Relaxed structures: Pna21 ZnSiN2(010) on R-3c TeO3(01-12)

1 cell of ZnSiN2(010) on 1 of TeO3(01-12), with [001] along [2-1-10]; the film is strained by −0.9% and −2.7% in the plane and +1.4% along its normal. The learned potential PET-MAD placed the film on the substrate, for up to three pairs of terminations. DFT then relaxed up to 6 Å on each side of the interface, with the rest of the substrate held and the rest of the film rigid, and the same atoms of each slab alone.

The interface (24 N, 36 O, 12 Si, 12 Te and 12 Zn atoms), relaxed in r2SCAN+rVV10:
96
Lattice="4.883 0 0 0 5.1811 0 0 0 53.76" pbc="T T F"
O 1.808 4.127 6.888
O 3.468 2.418 8.059
O 4.136 5.045 8.162
Te 2.454 4.055 8.563
Te 4.869 1.45 8.911
O 1.648 0.573 9.197
O 0.911 3.06 9.292
O 3.135 3.898 10.429
O 4.087 1.294 10.596
O 1.568 2.102 11.771
O 0.856 4.711 11.754
Te 0.004 1.151 12.344
Te 2.444 3.747 12.265
O 3.319 0.186 12.819
O 4.005 2.777 12.819
O 0.686 1.013 14.094
O 1.755 3.604 14.094
O 3.319 1.84 15.37
O 4.005 4.431 15.37
Te 0 0.869 15.868
Te 2.442 3.459 15.868
O 0.877 2.487 16.367
O 1.564 5.078 16.367
O 4.196 0.724 17.642
O 3.128 3.314 17.642
O 1.564 1.551 18.918
O 0.877 4.141 18.918
Te 0 0.579 19.416
Te 2.442 3.17 19.416
O 4.005 2.198 19.915
O 3.319 4.788 19.915
O 0.686 0.434 21.191
O 1.755 3.025 21.191
O 3.319 1.261 22.466
O 4.005 3.852 22.466
Te 0.002 0.293 22.963
Te 2.444 2.878 22.982
O 0.863 1.924 23.456
O 1.572 4.511 23.473
O 4.164 0.169 24.734
O 3.137 2.723 24.778
O 1.559 0.944 25.914
O 0.832 3.505 25.921
Te 2.376 2.561 26.548
Te 0.031 5.134 26.473
O 3.351 4.174 27.013
O 3.966 1.508 27.165
O 0.829 5.008 28.205
N 1.786 2.393 28.401
Zn 3.449 1.677 29.234
Si 0.963 3.668 29.181
N 4.3 3.345 29.674
N 1.784 4.179 30.642
Si 3.494 4.184 30.859
N 3.905 0.714 31
Zn 0.979 0.756 30.974
N 3.89 3.329 32.341
Si 3.456 1.655 32.431
Zn 1.023 3.447 32.409
N 1.734 1.563 32.605
N 4.172 0.98 33.848
Si 1.002 0.889 34.03
Zn 3.455 4.279 34.036
N 1.459 4.407 34.191
N 1.466 1.817 35.425
Zn 3.466 1.688 35.611
Si 1.007 3.483 35.6
N 4.174 3.578 35.771
N 1.733 4.147 37.017
Zn 1.022 0.855 37.177
Si 3.448 4.24 37.187
N 3.905 0.726 37.361
N 3.906 3.317 38.592
Si 3.448 1.65 38.766
Zn 1.022 3.446 38.776
N 1.732 1.556 38.936
N 4.173 0.985 40.183
Zn 3.466 4.278 40.342
Si 1.006 0.893 40.353
N 1.466 4.408 40.527
N 1.466 1.817 41.756
Zn 3.466 1.684 41.934
Si 1.003 3.483 41.931
N 4.167 3.573 42.092
N 1.723 4.134 43.355
Zn 1.022 0.842 43.461
Si 3.442 4.232 43.511
N 3.904 0.723 43.675
N 3.906 3.311 44.917
Si 3.466 1.652 45.097
Zn 1.011 3.406 45.167
N 1.745 1.564 45.255
Si 0.918 0.608 46.38
N 4.188 0.972 46.493
Zn 3.357 4.361 46.602
N 1.477 4.334 46.896

The strained slab of Pna21 ZnSiN2(010) alone (24 N, 12 Si and 12 Zn atoms), relaxed in r2SCAN+rVV10:
48
Lattice="4.883 0 0 0 5.1811 0 0 0 32" pbc="T T F"
N 1.474 1.736 7.074
Zn 3.36 1.762 7.365
N 4.189 3.561 7.476
Si 0.919 3.197 7.578
N 1.746 4.153 8.712
Zn 1.017 0.82 8.811
Si 3.467 4.245 8.868
N 3.912 0.725 9.055
N 3.905 3.32 10.295
Si 3.445 1.648 10.46
Zn 1.024 3.44 10.509
N 1.728 1.549 10.62
N 4.172 0.988 11.88
Si 1.006 0.896 12.042
Zn 3.468 4.279 12.038
N 1.469 4.412 12.223
N 1.465 1.818 13.448
Zn 3.466 1.689 13.634
Si 1.006 3.484 13.623
N 4.174 3.579 13.794
N 1.732 4.149 15.04
Zn 1.021 0.856 15.2
Si 3.448 4.241 15.21
N 3.905 0.727 15.384
N 3.905 3.318 16.616
Si 3.447 1.651 16.789
Zn 1.022 3.447 16.8
N 1.732 1.557 16.959
N 4.173 0.986 18.206
Si 1.005 0.894 18.376
Zn 3.465 4.279 18.365
N 1.465 4.409 18.55
N 1.465 1.818 19.779
Zn 3.466 1.686 19.957
Si 1.002 3.484 19.954
N 4.166 3.574 20.115
N 1.722 4.135 21.378
Zn 1.022 0.843 21.484
Si 3.441 4.233 21.534
N 3.903 0.724 21.698
N 3.905 3.312 22.94
Si 3.465 1.653 23.12
Zn 1.01 3.407 23.19
N 1.744 1.565 23.278
Si 0.918 0.609 24.404
N 4.187 0.973 24.516
Zn 3.357 4.362 24.625
N 1.476 4.335 24.919

The interface (24 N, 36 O, 12 Si, 12 Te and 12 Zn atoms), relaxed in r2SCAN+rVV10:
96
Lattice="4.883 0 0 0 5.1811 0 0 0 53.76" pbc="T T F"
O 1.808 4.127 6.941
O 3.468 2.418 8.112
O 4.136 5.045 8.214
Te 2.454 4.055 8.615
Te 4.869 1.45 8.964
O 1.648 0.573 9.249
O 0.911 3.06 9.345
O 3.135 3.898 10.482
O 4.087 1.294 10.648
O 1.568 2.102 11.824
O 0.856 4.711 11.807
Te 2.444 3.747 12.317
Te 0.004 1.151 12.397
O 3.319 0.186 12.872
O 4.005 2.777 12.872
O 0.686 1.013 14.147
O 1.755 3.604 14.147
O 3.319 1.84 15.422
O 4.005 4.431 15.422
Te 0 0.869 15.921
Te 2.442 3.459 15.921
O 0.877 2.487 16.42
O 1.564 5.078 16.42
O 4.196 0.724 17.695
O 3.128 3.314 17.695
O 1.564 1.551 18.97
O 0.877 4.141 18.97
Te 0 0.579 19.469
Te 2.442 3.17 19.469
O 4.005 2.198 19.968
O 3.319 4.788 19.968
O 0.686 0.434 21.243
O 1.755 3.025 21.243
O 3.319 1.261 22.518
O 4.005 3.852 22.518
Te 4.881 0.287 23.024
Te 2.443 2.883 23.024
O 0.871 1.918 23.528
O 1.569 4.505 23.512
O 4.182 0.15 24.806
O 3.156 2.799 24.817
O 1.775 0.745 25.827
O 0.804 3.496 26.03
Te 2.464 2.372 26.545
Te 0.166 5.143 26.515
O 4.332 1.615 26.986
O 3.579 4.365 27.603
O 1.023 0.168 28.32
N 1.352 4.131 29.08
Zn 0.516 2.224 29.202
Si 3.101 4.048 29.201
N 3.486 2.444 29.471
N 3.556 5.032 30.545
Si 3.04 1.496 30.79
Zn 0.644 4.825 30.859
N 1.319 1.547 30.96
N 3.765 2.107 32.245
Zn 3.086 4.011 32.336
Si 0.601 2.197 32.391
N 1.083 3.863 32.566
N 1.068 1.273 33.791
Zn 3.064 1.402 33.98
Si 0.608 4.79 33.965
N 3.774 4.689 34.123
N 1.332 4.12 35.376
Zn 0.621 2.232 35.536
Si 3.047 4.028 35.546
N 3.504 2.361 35.72
N 3.504 4.951 36.952
Si 3.047 1.437 37.125
Zn 0.621 4.822 37.136
N 1.331 1.531 37.295
N 3.772 2.102 38.542
Si 0.605 2.193 38.712
Zn 3.065 3.99 38.701
N 1.065 3.86 38.886
N 1.065 1.27 40.115
Zn 3.065 1.399 40.3
Si 0.606 4.785 40.289
N 3.773 4.69 40.46
N 1.332 4.12 41.706
Zn 0.622 2.234 41.852
Si 3.049 4.027 41.879
N 3.507 2.36 42.04
N 3.5 4.945 43.289
Si 3.044 1.436 43.442
Zn 0.618 4.843 43.423
N 1.323 1.549 43.608
N 3.766 2.093 44.867
Si 0.597 2.201 45.044
Zn 3.062 3.953 45.099
N 1.081 3.86 45.209
Si 0.395 4.937 46.336
N 1.073 1.289 46.425
Zn 2.978 1.191 46.525
N 3.753 4.647 46.845

The strained slab of Pna21 ZnSiN2(010) alone (24 N, 12 Si and 12 Zn atoms), relaxed in r2SCAN+rVV10:
48
Lattice="4.883 0 0 0 5.1811 0 0 0 32" pbc="T T F"
N 1.259 4.147 7.071
Zn 0.502 2.407 7.378
N 3.474 2.333 7.489
Si 2.79 3.863 7.564
N 3.48 4.935 8.701
Zn 0.578 4.844 8.812
Si 2.999 1.415 8.865
N 1.288 1.522 9.05
N 3.727 2.063 10.305
Si 0.561 2.18 10.471
Zn 3.022 3.951 10.491
N 1.019 3.852 10.627
N 1.025 1.256 11.876
Si 0.568 4.769 12.037
Zn 3.023 1.38 12.059
N 3.735 4.673 12.213
N 1.291 4.104 13.458
Zn 0.58 2.215 13.618
Si 3.006 4.011 13.628
N 3.463 2.344 13.802
N 3.464 4.934 15.034
Si 3.006 1.42 15.207
Zn 0.58 4.805 15.218
N 1.29 1.514 15.377
N 3.731 2.085 16.624
Si 0.564 2.177 16.794
Zn 3.024 3.973 16.783
N 1.024 3.843 16.968
N 1.024 1.253 18.197
Zn 3.024 1.382 18.382
Si 0.565 4.768 18.371
N 3.732 4.674 18.542
N 1.291 4.104 19.788
Zn 0.581 2.218 19.934
Si 3.008 4.01 19.961
N 3.466 2.343 20.122
N 3.459 4.928 21.372
Si 3.003 1.419 21.524
Zn 0.577 4.827 21.505
N 1.282 1.533 21.69
N 3.725 2.076 22.949
Si 0.556 2.184 23.126
Zn 3.021 3.936 23.181
N 1.04 3.844 23.291
Si 0.354 4.92 24.418
N 1.032 1.272 24.507
Zn 2.937 1.174 24.607
N 3.712 4.63 24.927
